Relaxed structures: Al3Sc(111) on ThO2(111) (fluorite structure)

The metal film is strained to fit the substrate, and the learned potential PET-MAD placed it. DFT then relaxed the substrate's upper half and the film's two nearest planes, with the rest of the film rigid.

The substrate's slab alone (42 O and 21 Th atoms), relaxed in r2SCAN+rVV10:
63
Lattice="-1.9753 10.2637 0 -7.901 -6.8425 0 0 0 28.3871" pbc="T T F"
O -7.902 -4.561 5.5
O -5.927 -1.14 5.5
O -1.977 -1.14 5.5
O -7.902 2.282 5.5
O -3.952 2.282 5.5
O -5.927 5.703 5.5
O -1.977 5.703 5.5
Th -7.903 -2.28 6.263
Th -3.953 -2.28 6.263
Th -5.928 1.142 6.263
Th -1.977 1.142 6.263
Th -7.903 4.563 6.263
Th -3.953 4.563 6.263
Th -1.977 7.984 6.263
O -5.927 -3.421 7.082
O -7.902 0 7.082
O -3.952 0 7.082
O -0.001 0 7.082
O -5.927 3.421 7.082
O -1.977 3.421 7.082
O -3.952 6.842 7.082
O -7.901 -2.281 8.637
O -3.951 -2.281 8.637
O -5.926 1.14 8.637
O -1.975 1.14 8.637
O -7.901 4.561 8.637
O -3.951 4.561 8.637
O -1.975 7.983 8.637
Th -5.926 -3.421 9.46
Th -7.901 0 9.46
Th -3.95 0 9.46
Th 0 0 9.46
Th -5.926 3.421 9.46
Th -1.975 3.421 9.46
Th -3.951 6.843 9.46
O -7.901 -4.562 10.284
O -5.925 -1.141 10.284
O -1.975 -1.141 10.284
O -7.901 2.28 10.284
O -3.95 2.281 10.284
O -5.925 5.702 10.284
O -1.975 5.702 10.284
O -7.9 -6.842 11.839
O -5.925 -3.421 11.839
O -7.9 0.001 11.839
O -3.949 0.001 11.839
O -5.925 3.422 11.839
O -1.974 3.422 11.839
O -3.949 6.843 11.839
Th -7.901 -4.561 12.657
Th -5.926 -1.14 12.657
Th -1.975 -1.14 12.657
Th -7.901 2.282 12.657
Th -3.95 2.282 12.657
Th -5.926 5.703 12.657
Th -1.975 5.703 12.657
O -7.9 -2.28 13.42
O -3.95 -2.28 13.42
O -5.925 1.141 13.42
O -1.974 1.141 13.42
O -7.9 4.563 13.42
O -3.95 4.562 13.42
O -1.974 7.984 13.42

The strained film alone (36 Al and 12 Sc atoms), relaxed in r2SCAN+rVV10:
48
Lattice="-1.9753 10.2637 0 -7.901 -6.8425 0 0 0 28.3871" pbc="T T F"
Al -6.231 -4.785 15.681
Al -8.119 -2.604 15.682
Al -2.193 -1.464 15.682
Al -7.089 0.372 15.681
Al -4.256 0.917 15.681
Al -1.163 1.512 15.681
Al -6.143 3.098 15.682
Al -5.113 6.074 15.681
Al -2.281 6.62 15.681
Sc -5.17 -1.96 15.788
Sc -9.121 2.602 15.788
Sc -3.195 3.742 15.788
Al -7.484 -5.903 18.057
Al -6.525 -3.133 18.057
Al -3.477 -2.546 18.057
Sc -8.462 -0.819 18.064
Al -5.509 -0.2 18.057
Sc -2.537 0.322 18.064
Al -7.428 2.016 18.057
Al -4.55 2.569 18.057
Al -1.502 3.156 18.057
Sc -6.487 4.883 18.064
Al -3.533 5.502 18.057
Al -2.574 8.271 18.057
Sc -7.803 -4.24 20.405
Al -4.841 -3.67 20.405
Al -6.816 -1.389 20.405
Al -3.853 -0.819 20.405
Al -0.89 -0.248 20.405
Al -8.791 0.892 20.405
Sc -5.828 1.462 20.405
Al -2.865 2.032 20.405
Al -7.803 3.743 20.405
Al -4.841 4.313 20.405
Al -1.878 4.884 20.405
Sc -3.853 7.164 20.405
Al -6.157 -4.81 22.76
Al -8.133 -2.529 22.76
Sc -5.17 -1.959 22.76
Al -2.207 -1.389 22.76
Al -7.145 0.322 22.76
Al -4.182 0.892 22.76
Al -1.219 1.462 22.76
Sc -9.12 2.603 22.76
Al -6.157 3.173 22.76
Sc -3.194 3.743 22.76
Al -5.17 6.024 22.76
Al -2.207 6.594 22.76
